Relaxed point defects in AgMg2GaTe4 (I-4)

Each is one defect in a periodic cell, named by the atoms that it adds and removes. Nearby atoms may have rearranged, and its site needn't be the most stable one. Unless it was free, the lattice is the bulk crystal's, which may come from another functional.

Mg in place of one Ag atom (Ag5Ga6Mg13Te24, charge +1), loosely relaxed in r2SCAN:
48
Lattice="3.1788 -9.5365 -6.3877 3.1788 9.5365 -6.3877 9.5365 -3.1788 6.3877" pbc="T T T"
Mg 6.38 -3.198 -9.574
Ga 9.548 -0.035 -9.563
Mg 6.333 3.205 -9.571
Te 4.691 -4.83 -8.021
Te 8.013 -1.517 -8.024
Te 4.702 1.52 -8.028
Mg 6.377 -6.337 -6.409
Ag 9.524 -3.193 -6.385
Mg 6.353 0 -6.376
Mg 12.686 0.023 -6.371
Ag 3.18 3.173 -6.384
Ag 9.522 3.174 -6.391
Mg 6.368 6.335 -6.371
Te 4.835 -8.021 -4.755
Te 14.229 -4.691 -4.754
Te 11.188 -1.664 -4.755
Te 7.864 -4.698 -4.739
Te 4.839 -1.669 -4.745
Te 7.868 1.666 -4.746
Te 4.841 4.688 -4.746
Mg 9.538 -6.357 -3.205
Ga 6.358 -3.174 -3.192
Ga 12.697 -3.135 -3.18
Mg 3.213 0.021 -3.21
Mg 9.521 -0.003 -3.199
Ga 6.36 3.175 -3.195
Ga 12.665 3.172 -3.216
Mg 9.513 6.334 -3.213
Te 7.863 -8.018 -1.654
Te 11.209 -4.692 -1.662
Te 11.199 -11.047 -1.642
Te 4.836 -4.693 -1.649
Te 1.512 -1.658 -1.642
Te 7.872 -1.664 -1.64
Te 4.849 1.666 -1.635
Te 11.2 1.653 -1.643
Te 7.871 4.696 -1.641
Ag 12.706 -6.345 0.004
Mg 9.539 -3.182 -0.019
Ag 6.367 -0.001 -0.002
Mg 9.517 3.156 -0.025
Te 11.038 -7.855 1.643
Te 8.011 -4.835 1.627
Te 4.694 -1.512 1.636
Te 11.052 -1.524 1.64
Te 8.029 1.505 1.649
Ga 9.58 0.02 3.174
Mg 9.532 -3.176 6.382

Ga in place of one Te atom (Ag6Ga7Mg12Te23, charge +1), relaxed in r2SCAN:
48
Lattice="3.1788 -9.5365 -6.3877 3.1788 9.5365 -6.3877 9.5365 -3.1788 6.3877" pbc="T T T"
Mg 6.441 -3.124 -9.583
Ga 9.418 0.005 -9.317
Mg 5.682 3.721 -8.952
Te 4.63 -4.763 -8.172
Te 4.75 1.358 -7.985
Te 8.09 -1.704 -7.816
Mg 6.167 -6.443 -6.687
Ag 3.326 3.217 -6.458
Mg 6.44 -0.102 -6.296
Mg 12.708 -0.075 -6.347
Ag 9.59 3.148 -6.311
Ag 9.48 -3.518 -6.167
Ga 5.166 -8.592 -4.902
Te 14.488 -4.494 -4.815
Te 11.17 -1.76 -4.756
Te 4.805 -1.73 -4.766
Te 7.61 -5.001 -4.733
Te 7.905 1.642 -4.713
Te 4.911 4.723 -4.745
Mg 3.187 0.024 -3.28
Mg 9.51 -6.469 -3.247
Ga 6.278 -3.265 -3.224
Ga 12.747 -3.21 -3.244
Mg 9.549 -0.047 -3.184
Ga 6.416 3.189 -3.187
Te 11.189 -4.751 -1.761
Te 11.208 -10.974 -1.731
Te 1.586 -1.666 -1.675
Te 7.843 -1.748 -1.714
Te 4.863 1.639 -1.698
Te 11.259 1.667 -1.678
Te 4.832 -4.75 -1.565
Te 7.927 4.704 -1.629
Te 7.917 -8.047 -1.546
Ag 0.238 0.274 -0.208
Mg 9.587 -3.182 -0.089
Ag 6.417 -0.022 -0.058
Ag 12.676 -6.353 -0.048
Mg 9.713 3.287 -0.016
Mg 3.281 -3.105 0.074
Te 11.087 -1.471 1.54
Te 8.078 1.591 1.499
Te 10.977 -7.806 1.618
Te 8.004 -4.724 1.617
Te 4.676 -1.366 1.677
Ga 9.529 0.047 3.047
Ga 9.467 -6.255 3.147
Mg 6.301 -3.108 3.162

Ga in place of one Te atom (Ag6Ga7Mg12Te23, charge +3), relaxed in r2SCAN:
48
Lattice="3.1788 -9.5365 -6.3877 3.1788 9.5365 -6.3877 9.5365 -3.1788 6.3877" pbc="T T T"
Ga 6.914 0.507 -10.357
Mg 6.378 -3.337 -9.744
Ga 9.904 -0.376 -9.184
Mg 5.509 3.966 -8.784
Te 4.864 1.304 -8.265
Te 4.675 -4.766 -8.086
Te 7.975 -1.65 -8.046
Mg 6.713 -5.958 -6.783
Ag 3.412 3.182 -6.595
Ag 3.207 -3.104 -6.412
Ag 9.479 -3.42 -6.312
Mg 6.416 -0.032 -6.302
Te 11.171 -1.712 -4.859
Te 4.975 4.654 -4.853
Te 14.227 -4.733 -4.756
Te 4.826 -1.641 -4.754
Te 7.964 1.64 -4.772
Te 7.788 -4.779 -4.605
Ga 12.559 -3.252 -3.28
Mg 9.581 -6.432 -3.212
Ga 6.288 -3.119 -3.173
Mg 9.568 -0.061 -3.228
Mg 3.172 0.047 -3.242
Ga 6.455 3.135 -3.246
Te 11.318 1.63 -1.76
Te 11.274 -10.929 -1.675
Te 7.861 -1.644 -1.661
Te 4.906 1.651 -1.705
Te 7.908 4.704 -1.695
Te 7.855 -7.985 -1.562
Te 4.827 -4.671 -1.602
Te 11.156 -4.712 -1.648
Te 1.56 -1.634 -1.646
Mg 9.598 3.114 -0.163
Ag 12.516 6.236 -0.192
Mg 9.566 -3.095 -0.037
Ag 6.511 0.131 -0.035
Mg 9.594 -9.515 0.051
Ag 6.357 -6.273 0.06
Mg 3.28 -3.069 0.053
Te 11.191 -1.441 1.506
Te 11.033 -7.735 1.608
Te 8.007 -4.699 1.604
Te 4.801 -1.373 1.614
Te 8.137 1.579 1.617
Ga 9.494 -6.21 3.105
Ga 9.66 0.01 3.077
Mg 6.41 -3.106 3.222

Ga in place of one Te atom (Ag6Ga7Mg12Te23, charge -1), loosely relaxed in r2SCAN:
48
Lattice="3.1788 -9.5365 -6.3877 3.1788 9.5365 -6.3877 9.5365 -3.1788 6.3877" pbc="T T T"
Mg 6.412 -3.077 -9.591
Mg 6.274 3.262 -9.4
Te 4.675 -4.792 -8.166
Te 8.089 -1.601 -7.922
Te 4.611 1.493 -7.919
Mg 5.875 -6.797 -6.64
Ag 3.962 -8.844 -6.527
Mg 6.371 -0.065 -6.402
Mg 12.738 -0.067 -6.36
Ag 3.151 3.264 -6.326
Ag 9.344 -3.468 -6.219
Te 7.51 -5.066 -4.796
Te 14.494 -4.412 -4.838
Te 11.146 -1.764 -4.779
Te 4.811 -1.725 -4.78
Te 7.865 1.653 -4.759
Te 4.885 4.748 -4.738
Ga 4.692 -7.902 -4.274
Mg 9.459 -6.438 -3.261
Ga 6.276 -9.454 -3.223
Ga 6.293 -3.293 -3.23
Ga 12.761 -3.178 -3.218
Mg 3.184 -0.024 -3.234
Mg 9.543 -0.019 -3.228
Ga 6.377 3.187 -3.192
Te 11.181 -4.753 -1.761
Te 11.271 -11.043 -1.658
Te 7.872 -1.735 -1.739
Te 4.84 1.644 -1.691
Te 11.196 1.689 -1.67
Te 7.949 -8.074 -1.584
Te 1.521 -1.633 -1.626
Te 7.889 4.702 -1.612
Te 4.833 -4.652 -1.51
Ag 12.665 -6.409 -0.053
Mg 9.564 -3.205 -0.077
Ag 6.376 -0.044 -0.064
Ag 6.412 -6.402 0.004
Mg 9.7 3.329 0.026
Mg 3.236 -3.052 0.072
Te 8.054 1.59 1.504
Te 8.043 -4.818 1.63
Te 11.022 -1.518 1.618
Te 11.038 -7.89 1.673
Te 4.781 -1.481 1.719
Ga 9.479 0.058 3.108
Ga 9.552 -6.327 3.179
Mg 6.388 -3.178 3.207

Ga in place of one Te atom (Ag6Ga7Mg12Te23, charge -3), relaxed in r2SCAN:
48
Lattice="3.1788 -9.5365 -6.3877 3.1788 9.5365 -6.3877 9.5365 -3.1788 6.3877" pbc="T T T"
Mg 6.494 -3.166 -9.678
Te 4.919 1.579 -8.191
Te 4.658 -4.649 -8.091
Te 8.086 -1.538 -8.081
Ag 9.667 -3.187 -6.49
Ag 3.302 3.183 -6.477
Mg 6.475 -0.009 -6.437
Mg 6.337 6.309 -6.362
Ag 15.804 -3.17 -6.332
Ag 3.203 -3.002 -6.336
Mg 5.761 -5.891 -5.831
Ga 4.962 -8.38 -5.182
Te 8.011 1.653 -4.912
Te 11.284 -1.639 -4.797
Te 14.197 -4.756 -4.744
Te 7.897 -4.497 -4.693
Te 4.876 4.648 -4.746
Te 4.821 -1.45 -4.613
Mg 3.597 -6.491 -3.607
Ga 6.313 -9.473 -3.45
Mg 9.538 0.024 -3.347
Mg 9.569 -6.274 -3.22
Ga 12.813 -3.108 -3.22
Ga 6.376 -3.036 -3.111
Mg 9.563 6.127 -3.138
Ga 6.036 2.624 -2.967
Mg 3.071 0.1 -2.896
Te 8.016 -8.046 -1.776
Te 11.21 -11.096 -1.735
Te 4.85 -4.668 -1.709
Te 11.215 1.595 -1.729
Te 7.864 4.531 -1.662
Te 11.2 -4.531 -1.649
Te 1.403 -1.748 -1.602
Te 7.85 -1.452 -1.578
Te 3.937 1.52 -0.664
Ag 6.47 -6.376 -0.19
Mg 9.607 -9.517 -0.098
Mg 9.567 3.157 -0.074
Mg 9.518 -3.047 0.038
Ag 6.154 0.012 0.156
Te 11.17 -7.936 1.567
Te 8.104 -4.896 1.578
Te 8.02 1.546 1.606
Te 4.764 -1.776 1.75
Te 11.124 -1.453 1.682
Ga 9.628 -6.457 3.121
Ga 9.54 0.066 3.201

Ga in place of one Te atom (Ag6Ga7Mg12Te23, charge +2, atomic moments summing to 0.6 μB), loosely relaxed in r2SCAN:
48
Lattice="3.1788 -9.5365 -6.3877 3.1788 9.5365 -6.3877 9.5365 -3.1788 6.3877" pbc="T T T"
Ga 7.214 0.84 -10.485
Mg 6.392 -3.276 -9.7
Ga 9.5 0.017 -9.385
Mg 5.481 4.022 -8.743
Te 5.021 1.322 -8.365
Te 4.677 -4.795 -8.089
Te 8.027 -1.739 -7.984
Mg 6.73 -5.974 -6.788
Ag 3.433 3.14 -6.621
Ag 15.812 -3.199 -6.382
Ag 3.22 -3.136 -6.406
Mg 6.441 -0.12 -6.372
Ag 9.502 -3.501 -6.28
Te 11.194 -1.745 -4.861
Te 4.95 4.649 -4.869
Te 14.223 -4.792 -4.806
Te 7.949 1.614 -4.823
Te 4.823 -1.645 -4.744
Te 7.774 -4.838 -4.582
Ga 12.653 -3.249 -3.312
Mg 9.567 -0.079 -3.277
Ga 6.457 3.119 -3.286
Mg 9.6 -6.438 -3.152
Ga 6.293 -3.135 -3.176
Mg 3.155 0.019 -3.221
Te 11.3 1.595 -1.764
Te 11.222 -4.683 -1.655
Te 7.872 -1.653 -1.675
Te 4.914 1.63 -1.719
Te 7.912 4.647 -1.702
Te 11.293 -10.979 -1.641
Te 7.889 -7.986 -1.552
Te 4.835 -4.671 -1.586
Te 1.519 -1.632 -1.625
Mg 9.566 3.059 -0.128
Mg 9.583 -9.531 0.019
Mg 9.565 -3.119 -0.041
Ag 6.413 0.016 -0.003
Ag 6.415 -6.295 0.058
Mg 3.295 -3.035 0.071
Te 11.183 -1.46 1.513
Te 11.011 -7.737 1.613
Te 7.97 -4.657 1.638
Te 8.076 1.51 1.626
Te 4.683 -1.341 1.716
Ga 9.457 -6.203 3.099
Ga 9.631 -0.018 3.1
Mg 6.327 -3.047 3.247

Ga in place of one Te atom (Ag6Ga7Mg12Te23, charge -2, atomic moments summing to 0.4 μB), relaxed in r2SCAN:
48
Lattice="3.1788 -9.5365 -6.3877 3.1788 9.5365 -6.3877 9.5365 -3.1788 6.3877" pbc="T T T"
Mg 6.513 -3.163 -9.674
Te 4.902 1.574 -8.181
Te 4.607 -4.591 -8.136
Te 8.105 -1.574 -8.035
Ag 3.322 3.184 -6.476
Ag 9.661 -3.243 -6.42
Mg 6.492 0.015 -6.439
Mg 6.374 6.234 -6.357
Ag 3.166 -2.954 -6.333
Mg 5.812 -5.877 -6.035
Ga 5.073 -8.323 -5.095
Te 7.977 1.673 -4.86
Te 14.292 -4.673 -4.75
Te 11.269 -1.634 -4.788
Te 7.844 -4.544 -4.694
Te 4.824 -1.443 -4.654
Te 4.885 4.629 -4.72
Mg 3.483 -6.491 -3.606
Ga 6.328 -9.602 -3.41
Mg 9.519 0.023 -3.326
Mg 9.532 -6.297 -3.208
Ga 12.803 -3.102 -3.223
Ga 6.341 -3.037 -3.134
Mg 9.595 6.136 -3.084
Mg 3.062 0.092 -2.987
Ga 6.062 2.667 -2.911
Te 7.937 -8.069 -1.782
Te 4.841 -4.725 -1.763
Te 11.243 -11.038 -1.704
Te 11.173 -4.532 -1.674
Te 11.216 1.591 -1.708
Te 1.48 -1.773 -1.623
Te 7.815 -1.473 -1.587
Te 7.894 4.543 -1.622
Te 3.91 1.434 -0.685
Mg 9.566 -9.499 -0.087
Ag 6.44 -6.373 -0.145
Mg 9.502 -3.049 0.021
Mg 9.621 3.191 -0.038
Ag 6.178 0.01 0.181
Te 11.137 -7.894 1.561
Te 8.1 -4.888 1.593
Te 11.108 -1.438 1.65
Te 8.019 1.578 1.597
Te 4.798 -1.813 1.746
Ga 9.585 -6.448 3.15
Ga 9.536 0.083 3.161
Ag 9.541 -3.143 6.359

Ga in place of one Ag atom (Ag5Ga7Mg12Te24, charge +2), relaxed in r2SCAN:
48
Lattice="3.1788 -9.5365 -6.3877 3.1788 9.5365 -6.3877 9.5365 -3.1788 6.3877" pbc="T T T"
Mg 6.429 -3.199 -9.606
Ga 9.544 -0.1 -9.556
Te 4.7 -4.78 -8.037
Te 7.993 -1.53 -8.007
Te 4.716 1.527 -8.046
Mg 6.373 -6.324 -6.464
Ag 9.482 -3.229 -6.37
Ga 15.889 -3.174 -6.382
Mg 6.331 -0.002 -6.354
Ag 3.196 3.16 -6.386
Ag 9.514 3.174 -6.408
Mg 12.669 0.06 -6.335
Mg 6.394 6.333 -6.327
Te 4.781 -8.076 -4.834
Te 14.286 -4.636 -4.838
Te 11.162 -1.661 -4.789
Te 7.87 1.664 -4.752
Te 4.856 4.668 -4.753
Te 7.819 -4.723 -4.727
Te 4.814 -1.663 -4.711
Mg 9.538 -6.356 -3.222
Mg 3.108 -6.305 -3.214
Ga 6.343 -3.172 -3.178
Ga 12.697 -3.071 -3.207
Mg 9.498 -0.015 -3.207
Mg 3.228 0.054 -3.175
Ga 6.371 3.163 -3.195
Ga 12.581 3.189 -3.197
Mg 9.515 6.292 -3.175
Te 7.849 -8.028 -1.688
Te 4.803 -4.699 -1.665
Te 11.247 -4.689 -1.719
Te 11.271 -11.09 -1.553
Te 7.874 -1.678 -1.635
Te 1.446 -1.595 -1.551
Te 11.189 1.619 -1.636
Te 4.877 1.663 -1.613
Te 7.856 4.683 -1.618
Mg 9.571 -3.195 -0.051
Ag 12.703 -6.312 -0.001
Ag 6.409 0.006 0.009
Mg 9.512 3.127 -0.048
Te 7.998 -4.815 1.608
Te 11.08 -1.548 1.635
Te 11.014 -7.777 1.657
Te 4.744 -1.516 1.658
Te 8.061 1.485 1.688
Ga 9.659 0.012 3.175

Ga in place of one Mg atom (Ag16Ga17Mg31Te64, charge +1), relaxed in r2SCAN:
128
Lattice="12.7153 12.7153 0 -12.7153 12.7153 0 0 12.7153 12.7754" pbc="T T T"
Mg -3.165 3.18 0.002
Ag -6.354 6.355 -0.001
Ag -6.363 12.699 0.009
Ag 0.004 12.715 0.005
Ag 6.374 12.726 0.008
Mg -3.186 15.904 0.003
Ag -6.353 19.073 0.002
Mg -3.171 22.251 0.004
Mg 3.169 22.265 0.007
Te -4.681 7.881 1.628
Te 1.666 7.891 1.63
Te -1.657 11.209 1.64
Te 4.704 11.212 1.64
Te -4.697 14.237 1.639
Te 1.664 14.238 1.64
Te -8.019 17.567 1.643
Te -1.659 17.559 1.641
Te 4.693 17.561 1.636
Te -4.687 20.595 1.645
Te -1.645 4.835 1.655
Te -8.054 11.215 1.683
Te -11.062 14.248 1.654
Te 8.07 14.226 1.682
Te 1.658 20.607 1.663
Te -1.635 23.908 1.664
Ga -3.164 6.369 3.185
Ga 3.192 6.383 3.18
Mg 6.357 9.538 3.185
Mg -6.336 9.551 3.19
Mg 0.012 9.555 3.191
Ga -3.166 12.732 3.187
Ga 3.177 12.716 3.19
Ga -9.528 12.786 3.217
Mg -12.671 15.928 3.222
Mg -6.341 15.919 3.184
Mg 0.004 15.9 3.194
Mg 6.362 15.898 3.19
Ga -3.184 19.062 3.191
Ga 3.181 19.072 3.194
Mg -0.021 22.237 3.236
Ga -3.169 25.372 3.219
Te -1.66 7.893 4.733
Te -4.678 11.214 4.738
Te 1.668 11.209 4.75
Te -1.656 14.241 4.743
Te 4.695 14.239 4.73
Te 1.672 17.559 4.746
Te 8.038 17.559 4.737
Te -8.013 20.601 4.742
Te 4.703 20.604 4.733
Te -7.998 14.26 4.761
Te -11.045 17.603 4.756
Te -4.693 17.564 4.756
Te -1.666 20.569 4.762
Te -4.704 23.909 4.77
Te 1.628 23.977 4.842
Te -1.602 26.904 4.835
Mg 0 6.401 6.39
Ag -3.176 9.54 6.389
Ag 3.178 9.533 6.387
Mg -6.323 12.726 6.385
Mg 0.003 12.724 6.387
Mg 6.331 12.724 6.387
Ag -9.547 15.911 6.369
Ag -3.172 15.893 6.39
Ag 3.184 15.889 6.387
Mg -6.36 19.081 6.39
Mg 0.005 19.051 6.392
Mg 6.367 19.077 6.385
Ag -3.177 22.243 6.389
Ag 3.21 22.25 6.399
Ga 0.006 25.436 6.39
Ag -3.184 28.607 6.395
Te -1.459 23.829 7.947
Te 1.462 27.059 7.94
Te -1.512 11.062 8.029
Te -4.831 14.388 8.038
Te 1.521 14.383 8.029
Te -7.884 17.412 8.036
Te -1.508 17.408 8.042
Te 4.844 17.42 8.026
Te -4.834 20.746 8.042
Te 1.538 20.729 8.012
Te 7.881 20.741 8.029
Te -11.199 20.753 8.043
Te -7.878 23.772 8.033
Te 4.88 23.771 8.02
Te -4.869 27.11 8.019
Te -1.532 30.154 8.012
Mg 3.211 25.415 9.548
Ga -0.004 9.552 9.588
Mg -3.166 12.723 9.584
Mg 3.181 12.729 9.582
Ga -6.352 15.896 9.582
Ga 0.014 15.891 9.587
Ga 6.344 15.911 9.593
Mg -9.538 19.09 9.584
Mg -3.167 19.074 9.584
Mg 3.198 19.075 9.592
Mg 9.531 19.096 9.595
Ga 6.381 22.247 9.594
Ga -6.365 22.26 9.586
Ga 0.069 22.257 9.562
Mg -3.201 25.478 9.553
Ga -0.067 28.617 9.561
Te -1.507 14.383 11.14
Te -4.836 17.41 11.136
Te 1.521 17.421 11.131
Te -7.874 20.75 11.147
Te 4.85 20.747 11.138
Te -1.499 20.782 11.099
Te -11.193 23.78 11.132
Te -4.827 23.785 11.112
Te 1.532 23.798 11.112
Te 7.889 23.776 11.138
Te -7.872 27.099 11.143
Te -1.525 27.085 11.126
Te 4.836 27.093 11.121
Te -4.839 30.133 11.13
Te 1.507 30.094 11.092
Te -1.505 33.457 11.142
Mg 3.183 15.91 12.774
Ag -0.005 19.079 12.766
Mg -3.167 22.272 12.768
Mg 3.193 22.267 12.772
Ag -12.711 25.428 12.774
Mg 3.175 28.607 12.771
Ag 0.016 31.778 12.773

One Ag vacancy (Ag15Ga16Mg32Te64, charge -1), relaxed in r2SCAN:
127
Lattice="12.7153 12.7153 0 -12.7153 12.7153 0 0 12.7153 12.7754" pbc="T T T"
Ag 0 6.331 0
Mg 3.181 9.533 0.001
Ag -6.375 12.708 -0.001
Ag 0 12.708 0.002
Ag 6.377 12.708 0.003
Mg -9.604 15.84 0.045
Mg -3.183 15.9 0
Ag -6.356 19.066 0.01
Ag 0.002 19.082 0
Mg -3.112 22.303 0.049
Te -11.139 14.084 1.538
Te -1.562 24.056 1.53
Te -1.659 4.811 1.638
Te -4.688 7.865 1.645
Te 1.663 7.87 1.642
Te -8.029 11.195 1.65
Te -1.665 11.194 1.645
Te 4.698 11.197 1.643
Te -4.696 14.231 1.64
Te 1.667 14.234 1.644
Te 8.036 14.233 1.646
Te -8.037 17.54 1.629
Te -1.662 17.559 1.644
Te 4.692 17.562 1.647
Te -4.679 20.603 1.632
Te 1.663 20.615 1.636
Mg -12.662 15.818 3.129
Mg -0.044 22.328 3.131
Ga -3.134 25.377 3.146
Mg -6.361 9.544 3.183
Mg 0.004 9.532 3.199
Ga -3.18 12.715 3.197
Ga 3.181 12.707 3.198
Ga -9.572 12.76 3.153
Mg -6.364 15.899 3.192
Mg 0.002 15.901 3.198
Mg 6.37 15.887 3.182
Ga 9.55 19.045 3.185
Ga -9.54 19.052 3.19
Ga -3.177 19.083 3.193
Ga 3.167 19.091 3.184
Mg -6.346 22.25 3.196
Te -1.661 7.862 4.741
Te -4.692 11.198 4.749
Te -8.016 14.232 4.736
Te -1.659 14.23 4.745
Te 4.694 14.233 4.742
Te -11.064 17.536 4.728
Te -4.694 17.562 4.743
Te 1.663 17.568 4.748
Te 8.02 17.554 4.748
Te -8.021 20.58 4.734
Te -1.649 20.608 4.721
Te 4.699 20.59 4.741
Te -4.692 23.919 4.738
Te 1.669 23.92 4.734
Te -1.661 26.94 4.725
Te 1.66 11.201 4.753
Ag -3.164 9.535 6.398
Mg -6.353 12.724 6.39
Mg -0.002 12.715 6.412
Ag -9.532 15.89 6.382
Ag -3.181 15.89 6.395
Ag 3.165 15.88 6.397
Mg -12.705 19.066 6.386
Mg -6.359 19.072 6.388
Mg -0.011 19.079 6.386
Mg 6.358 19.072 6.388
Ag -9.532 22.24 6.391
Ag -3.181 22.244 6.379
Ag 3.175 22.255 6.378
Mg -6.361 25.422 6.386
Mg 0.002 25.431 6.363
Ag -3.17 28.587 6.379
Te -1.507 11.046 8.047
Te 1.508 14.38 8.047
Te -7.862 17.404 8.038
Te -1.517 17.414 8.036
Te 4.84 17.411 8.03
Te -11.196 20.731 8.037
Te -4.848 20.738 8.034
Te 1.518 20.735 8.03
Te 7.877 20.732 8.033
Te -7.893 23.782 8.046
Te -1.513 23.771 8.024
Te 4.854 23.764 8.032
Te -4.85 27.091 8.03
Te 1.517 27.089 8.026
Te -1.516 30.123 8.03
Te -4.82 14.362 8.051
Mg -3.102 12.759 9.645
Ga -6.339 15.884 9.587
Ga -0.053 15.854 9.623
Mg -9.527 19.08 9.58
Mg -3.182 19.069 9.58
Mg 3.173 19.065 9.592
Ga -0.005 22.245 9.577
Ga -12.661 22.284 9.625
Ga -6.376 22.251 9.58
Ga 6.381 22.257 9.595
Mg -9.611 25.383 9.644
Mg -3.18 25.431 9.576
Mg 3.187 25.431 9.577
Ga -6.38 28.592 9.589
Ga 0.004 28.606 9.578
Mg -3.167 31.797 9.594
Te -4.826 17.395 11.141
Te 1.518 17.396 11.125
Te -1.516 20.733 11.137
Te 4.847 20.738 11.134
Te -7.887 20.752 11.147
Te -4.845 23.767 11.125
Te 1.518 23.764 11.126
Te 7.902 23.767 11.137
Te -7.901 27.09 11.14
Te -1.518 27.096 11.134
Te 4.846 27.092 11.137
Te -4.848 30.121 11.124
Te 1.519 30.127 11.129
Te -1.515 33.463 11.131
Te -1.376 14.285 11.238
Te -11.343 23.86 11.24
Mg -3.126 15.829 12.727
Mg -9.587 22.319 12.728
Ag -6.357 19.066 12.766
Mg -3.186 22.249 12.772
Mg 3.183 28.613 12.774

Mg in place of one Ga atom (Ag16Ga15Mg33Te64, charge -1), relaxed in r2SCAN:
128
Lattice="12.7153 12.7153 0 -12.7153 12.7153 0 0 12.7153 12.7754" pbc="T T T"
Ag -0.002 6.352 0.01
Ag -0.02 12.693 0.024
Ag 6.357 12.709 0
Mg -9.534 15.894 0.006
Mg 3.196 15.936 0.001
Mg 9.529 15.894 0.006
Ag -6.354 19.063 0
Ag 0.016 19.077 0.022
Mg 3.176 22.241 0.001
Ag 0.004 25.42 0.007
Te -4.695 7.883 1.631
Te 1.669 7.879 1.644
Te -8.016 11.191 1.632
Te 4.696 11.194 1.647
Te 1.674 14.231 1.63
Te 8.026 14.225 1.65
Te -8.023 17.559 1.649
Te -1.673 17.55 1.63
Te -4.694 20.59 1.648
Te -1.666 23.904 1.644
Te -1.664 4.833 1.655
Te -1.663 11.177 1.674
Te -11.051 14.236 1.653
Te -4.715 14.23 1.676
Te 4.722 17.554 1.674
Te 1.666 20.605 1.671
Ga -3.188 6.362 3.191
Mg -6.354 9.538 3.198
Mg 0.01 9.539 3.196
Mg 6.358 9.536 3.195
Ga -3.188 12.7 3.2
Ga 3.171 12.719 3.184
Mg -6.357 15.901 3.197
Mg 0.004 15.894 3.169
Mg 6.362 15.885 3.197
Ga -9.549 19.061 3.205
Ga -3.176 19.053 3.187
Ga 3.186 19.074 3.198
Mg -0.005 22.248 3.193
Ga -3.17 25.424 3.205
Ga 3.187 25.417 3.191
Mg 0.002 28.608 3.226
Te -1.663 7.893 4.714
Te 1.669 11.2 4.749
Te -8.003 14.227 4.713
Te -1.66 14.227 4.734
Te 4.695 14.224 4.74
Te 1.661 17.557 4.745
Te 8 17.56 4.721
Te -8.022 20.588 4.737
Te -1.671 20.583 4.737
Te -4.699 23.911 4.748
Te 1.664 23.89 4.718
Te -4.7 11.196 4.768
Te -11.054 17.567 4.766
Te -4.701 17.561 4.755
Te 4.699 20.589 4.754
Te -1.669 26.932 4.754
Mg -0.003 12.707 6.384
Mg 6.358 12.715 6.389
Ag -9.517 15.871 6.368
Ag -3.181 15.884 6.389
Ag 3.182 15.887 6.39
Ag 9.515 15.905 6.367
Mg -6.369 19.071 6.392
Mg 0 19.079 6.384
Mg 6.367 19.073 6.392
Mg 12.668 19.086 6.392
Ag -9.543 22.236 6.396
Ag -3.179 22.244 6.393
Ag 9.54 22.238 6.398
Ag 3.179 22.25 6.396
Mg 0.043 25.413 6.387
Mg 6.342 25.43 6.392
Te -1.504 11.044 8.04
Te -4.844 14.37 8.036
Te 1.516 14.369 8.033
Te -7.877 17.418 8.028
Te -1.515 17.413 8.032
Te 4.847 17.411 8.037
Te -11.191 20.723 8.035
Te -4.846 20.731 8.03
Te 1.511 20.737 8.039
Te 7.865 20.739 8.041
Te -7.87 23.765 8.028
Te -1.522 23.769 8.027
Te 4.852 23.758 8.042
Te 1.581 27.011 7.965
Te -4.842 27.083 8.02
Te -1.584 30.198 7.966
Mg 3.167 25.434 9.548
Ga -0.002 15.886 9.584
Mg -3.184 19.076 9.586
Mg 3.185 19.08 9.583
Mg 9.549 19.067 9.55
Ga -6.357 22.248 9.585
Ga 6.357 22.243 9.582
Ga -0.007 22.267 9.588
Mg -9.528 25.425 9.585
Mg -3.172 25.444 9.612
Mg 9.536 25.421 9.581
Ga -6.336 28.602 9.583
Mg 0.001 28.604 9.582
Ga 6.332 28.599 9.579
Mg 3.181 31.778 9.628
Ga 0.006 34.932 9.589
Te -1.519 14.375 11.14
Te -4.848 17.4 11.125
Te 1.516 17.409 11.129
Te -7.863 20.747 11.134
Te -1.519 20.736 11.139
Te 4.841 20.739 11.144
Te -11.198 23.761 11.128
Te -4.848 23.76 11.116
Te 1.516 23.769 11.137
Te 7.872 23.761 11.132
Te -7.872 27.097 11.136
Te 4.84 27.084 11.144
Te -4.84 30.127 11.134
Te -1.521 33.445 11.149
Te -1.59 27.024 11.195
Te 1.596 30.185 11.198
Mg -3.179 22.267 12.772
Mg 3.173 22.259 12.772
Ag -6.349 25.424 12.771
Mg -3.19 28.557 12.773
Ag 6.356 31.781 12.773
Mg -3.179 34.959 12.772
